Relaxed crystal structures

CaZn2As2 (P-3m1), relaxed in HSE06:
{"group": "P-3m1", "cell": {"a": 4.171, "c": 7.016}, "sites": [["Ca", "1a", 0, 0, 0], ["Zn", "2d", "1/3", "2/3", 0.3688], ["As", "2d", "1/3", "2/3", 0.7413]]}

SrZn2As2 (P-3m1), relaxed in HSE06:
{"group": "P-3m1", "cell": {"a": 4.237, "c": 7.286}, "sites": [["Sr", "1a", 0, 0, 0], ["Zn", "2d", "1/3", "2/3", 0.3715], ["As", "2d", "1/3", "2/3", 0.7294]]}

SrAgAs (P63/mmc), relaxed in HSE06:
{"group": "P6_3/mmc", "cell": {"a": 4.55, "c": 8.382}, "sites": [["Sr", "2a", 0, 0, 0], ["Ag", "2c", "1/3", "2/3", 0.25], ["As", "2d", "1/3", "2/3", 0.75]]}

BaSrAg2As2 (P-3m1), relaxed in HSE06:
{"group": "P-3m1", "cell": {"a": 4.597, "c": 8.672}, "sites": [["Sr", "1a", 0, 0, 0], ["Ba", "1b", 0, 0, 0.5], ["Ag", "2d", "1/3", "2/3", 0.2335], ["As", "2d", "1/3", "2/3", 0.7587]]}

SrCaAg2As2 (P-3m1), relaxed in HSE06:
{"group": "P-3m1", "cell": {"a": 4.513, "c": 8.079}, "sites": [["Ca", "1a", 0, 0, 0], ["Sr", "1b", 0, 0, 0.5], ["Ag", "2d", "1/3", "2/3", 0.2295], ["As", "2d", "1/3", "2/3", 0.7586]]}

BaAuAs (P63/mmc), relaxed in HSE06:
{"group": "P6_3/mmc", "cell": {"a": 4.568, "c": 9.137}, "sites": [["Ba", "2a", 0, 0, 0], ["Au", "2c", "1/3", "2/3", 0.25], ["As", "2d", "1/3", "2/3", 0.75]]}

SrSn2As2 (P-3m1), relaxed in HSE06:
{"group": "P-3m1", "cell": {"a": 4.156, "c": 9.917}, "sites": [["Sr", "1a", 0, 0, 0], ["Sn", "2d", "1/3", "2/3", 0.3463], ["As", "2d", "1/3", "2/3", 0.7964]]}

Ba2AgAuAs2 (P-3m1), relaxed in HSE06:
{"group": "P-3m1", "cell": {"a": 4.611, "c": 18.083}, "sites": [["Ba", "1a", 0, 0, 0], ["Ba", "1b", 0, 0, 0.5], ["Ba", "2c", 0, 0, 0.2506], ["Ag", "2d", "1/3", "2/3", 0.1251], ["As", "2d", "1/3", "2/3", 0.8757], ["Au", "2d", "1/3", "2/3", 0.6248], ["As", "2d", "1/3", "2/3", 0.3743]]}

BaSn2As2 (P-3m1), relaxed in HSE06:
{"group": "P-3m1", "cell": {"a": 4.234, "c": 10.169}, "sites": [["Ba", "1a", 0, 0, 0], ["Sn", "2d", "1/3", "2/3", 0.3483], ["As", "2d", "1/3", "2/3", 0.7876]]}

BaSn2As2 (P-3m1), relaxed in r2SCAN:
{"group": "P-3m1", "cell": {"a": 4.238, "c": 10.249}, "sites": [["Ba", "1a", 0, 0, 0], ["Sn", "2d", "1/3", "2/3", 0.347], ["As", "2d", "1/3", "2/3", 0.7882]]}

Ba2CuAuAs2 (P-3m1), relaxed in HSE06:
{"group": "P-3m1", "cell": {"a": 4.503, "c": 18.188}, "sites": [["Ba", "1a", 0, 0, 0], ["Ba", "1b", 0, 0, 0.5], ["Ba", "2c", 0, 0, 0.247], ["Cu", "2d", "1/3", "2/3", 0.1234], ["As", "2d", "1/3", "2/3", 0.8767], ["Au", "2d", "1/3", "2/3", 0.6263], ["As", "2d", "1/3", "2/3", 0.3734]]}

SrSn2As2 (P-3m1), relaxed in r2SCAN:
{"group": "P-3m1", "cell": {"a": 4.163, "c": 9.973}, "sites": [["Sr", "1a", 0, 0, 0], ["Sn", "2d", "1/3", "2/3", 0.344], ["As", "2d", "1/3", "2/3", 0.7983]]}

BaSrCu2As2 (P-3m1), relaxed in r2SCAN:
{"group": "P-3m1", "cell": {"a": 4.289, "c": 8.914}, "sites": [["Sr", "1a", 0, 0, 0], ["Ba", "1b", 0, 0, 0.5], ["Cu", "2d", "1/3", "2/3", 0.2372], ["As", "2d", "1/3", "2/3", 0.7615]]}

BaZnSnAs2 (P-3m1), relaxed in r2SCAN:
{"group": "P-3m1", "cell": {"a": 4.26, "c": 17.829}, "sites": [["Ba", "2c", 0, 0, 0.2135], ["Zn", "2d", "1/3", "2/3", 0.947], ["As", "2d", "1/3", "2/3", 0.092], ["Sn", "2d", "1/3", "2/3", 0.412], ["As", "2d", "1/3", "2/3", 0.6653]]}

BaSrSn4As4 (P-3m1), relaxed in HSE06:
{"group": "P-3m1", "cell": {"a": 4.194, "c": 20.07}, "sites": [["Sr", "1a", 0, 0, 0], ["Ba", "1b", 0, 0, 0.5], ["Sn", "2d", "1/3", "2/3", 0.17], ["As", "2d", "1/3", "2/3", 0.9], ["Sn", "2d", "1/3", "2/3", 0.6779], ["As", "2d", "1/3", "2/3", 0.3914]]}
